Relaxed surfaces of Cd2Li6BaO6 (R-3)

Miller indices refer to the conventional cell with roughly a = 5.9 Å, c = 16.6 Å. A slab's termination, or an adsorbate's site, needn't be the most stable one. Unless it was free, the lattice is the bulk crystal's, which may come from another functional.

A (2-1-13) slab (4 Ba, 8 Cd, 24 Li and 24 O atoms), relaxed in PBEsol with the first 30 atoms held:
60
Lattice="6.526 0 0 2.6538 9.8422 0 0 0 25.1733" pbc="T T F"
Li 1.15 1.462 10.502
Li 2.047 4.676 10.559
Li 2.964 8.037 10.577
O 2.597 2.937 11.07
O 4.302 9.289 11.055
O 3.531 6.076 11.23
Ba 3.872 0.716 11.286
Cd 4.748 3.999 11.29
O 6.867 5.197 11.341
Cd 5.65 7.275 11.281
O 6.096 1.984 11.516
O 7.801 8.336 11.501
Li 0.909 3.236 11.995
Li 1.825 6.597 12.013
Li 2.722 9.811 12.069
Li 3.804 6.025 13.104
Li 2.964 2.758 13.179
Li 4.701 9.24 13.161
O 4.302 4.011 13.657
O 5.251 7.501 13.672
O 3.531 0.797 13.832
Cd 5.65 1.996 13.883
Ba 6.526 5.279 13.888
Cd 7.402 8.562 13.893
O 2.994 9.76 13.943
O 1.275 3.057 14.103
O 2.224 6.547 14.118
Li 1.825 1.318 14.615
Li 3.562 7.799 14.597
Li 2.722 4.532 14.671
Li 6.017 0.146 8.039
Li 6.98 3.327 8.102
Li 7.686 6.742 8.26
Ba 3.944 5.986 8.356
O 1.666 4.744 8.54
O 0.932 1.487 8.584
O 2.576 8.168 8.567
O 4.229 0.697 8.743
Cd 3.017 2.679 8.788
Cd 4.733 9.309 8.787
O 5.151 3.772 8.958
O 6.024 7.366 8.962
Li 5.671 2.016 9.426
Li 7.428 8.603 9.434
Li 6.553 5.078 9.529
Li 3.845 0.916 15.644
Li 4.728 3.978 15.747
Li 5.624 7.234 15.739
O 5.247 2.222 16.215
O 7.028 8.471 16.211
Cd 7.381 3.315 16.386
O 6.169 5.297 16.43
Cd 1.793 6.528 16.386
O 2.206 1.251 16.633
O 2.94 4.507 16.589
O 3.95 7.669 16.607
Ba 6.455 0.009 16.818
Li 5.366 9.094 16.913
Li 3.418 2.668 17.071
Li 4.381 5.848 17.134

A (01-12) slab (3 Ba, 6 Cd, 18 Li and 18 O atoms), relaxed in PBEsol:
45
Lattice="5.8853 0 0 0 6.526 0 0 0 28.5652" pbc="T T F"
Li 2.596 6.5 7.863
O 0.882 0.255 7.971
Li 5.13 1.112 8.154
Cd 0.023 5.032 8.765
O 3.998 6.238 8.956
O 5.457 2.9 9.094
Li 0.996 1.513 9.334
Ba 3.007 3.945 9.779
Li 3.668 0.838 10.427
O 2.028 1.766 10.85
O 0.961 5.041 10.926
Cd 0.037 2.956 11.407
Li 5.148 5.63 11.385
Li 1.312 0.233 11.656
O 4.831 0.892 11.943
O 3.977 4.264 12.148
Li 1.96 4.709 12.565
Cd 2.99 2.159 12.863
Li 3.841 5.914 13.239
O 1.03 3.441 13.608
O 2.09 6.427 13.552
Li 4.897 3.947 13.872
Ba 0 1.218 14.283
Li 0.988 5.016 14.694
O 3.796 2.536 15.013
O 4.856 5.522 14.957
Li 2.044 3.048 15.327
Cd 2.895 0.278 15.703
Li 3.926 4.254 16
O 1.908 4.699 16.418
O 1.054 1.545 16.623
Li 4.574 2.204 16.909
Li 0.738 3.332 17.18
Cd 5.848 6.007 17.158
O 4.924 3.922 17.639
O 3.857 0.67 17.715
Li 2.217 1.599 18.138
Ba 2.878 5.018 18.786
Li 4.889 0.923 19.231
O 0.428 6.062 19.472
O 1.888 2.724 19.609
Cd 5.863 3.93 19.801
Li 0.755 1.325 20.412
O 5.003 2.182 20.594
Li 3.289 2.462 20.702
